Relaxed crystal structures

CdGa2SiP4 (I-4), relaxed in r2SCAN:
{"group": "I-4", "cell": {"a": 5.489, "c": 11.031}, "sites": [["Si", "2a", 0, 0, 0], ["Cd", "2c", 0, 0.5, 0.25], ["Ga", "2b", 0, 0, 0.5], ["Ga", "2d", 0, 0.5, 0.75], ["P", "8g", 0.2273, 0.2529, 0.8824]]}

CdAl2SiP4 (I-42m), relaxed in r2SCAN:
{"group": "I-42m", "cell": {"a": 5.58, "c": 10.718}, "sites": [["Cd", "2a", 0, 0, 0], ["Si", "2b", 0, 0, 0.5], ["Al", "4d", 0, 0.5, 0.25], ["P", "8i", 0.273, 0.273, 0.1273]]}

CdGa2SiP4 (I-42m), relaxed in r2SCAN:
{"group": "I-42m", "cell": {"a": 5.56, "c": 10.738}, "sites": [["Cd", "2a", 0, 0, 0], ["Si", "2b", 0, 0, 0.5], ["Ga", "4d", 0, 0.5, 0.25], ["P", "8i", 0.2715, 0.2715, 0.1266]]}

CdAl2GeP4 (I-42m), relaxed in r2SCAN:
{"group": "I-42m", "cell": {"a": 5.612, "c": 10.871}, "sites": [["Cd", "2a", 0, 0, 0], ["Ge", "2b", 0, 0, 0.5], ["Al", "4d", 0, 0.5, 0.25], ["P", "8i", 0.267, 0.267, 0.1299]]}

CdGa2SiP4 (P-42m), relaxed in r2SCAN:
{"group": "P-42m", "cell": {"a": 5.543, "c": 5.413}, "sites": [["Cd", "1a", 0, 0, 0], ["Si", "1d", 0.5, 0.5, 0], ["Ga", "2f", 0.5, 0, 0.5], ["P", "4n", 0.265, 0.265, 0.2505]]}

CdAl4P4S (I-4), relaxed in r2SCAN:
{"group": "I-4", "cell": {"a": 8.758, "c": 5.543}, "sites": [["Cd", "2a", 0, 0, 0], ["S", "2c", 0, 0.5, 0.25], ["Al", "8g", 0.3988, 0.2025, 0.0086], ["P", "8g", 0.2114, 0.1073, 0.2678]]}

CdGa3SiP5 (C2221), relaxed in r2SCAN:
{"group": "C222_1", "cell": {"a": 5.536, "b": 26.964, "c": 5.531}, "sites": [["Cd", "4b", 0, 0.1521, 0.25], ["Ga", "4b", 0, 0.5486, 0.25], ["Ga", "4b", 0, 0.7497, 0.25], ["Ga", "4b", 0, 0.9487, 0.25], ["Si", "4b", 0, 0.3511, 0.25], ["P", "4a", 0.7611, 0, 0], ["P", "8c", 0.2268, 0.2993, 0.0248], ["P", "8c", 0.2317, 0.4004, 0.486]]}
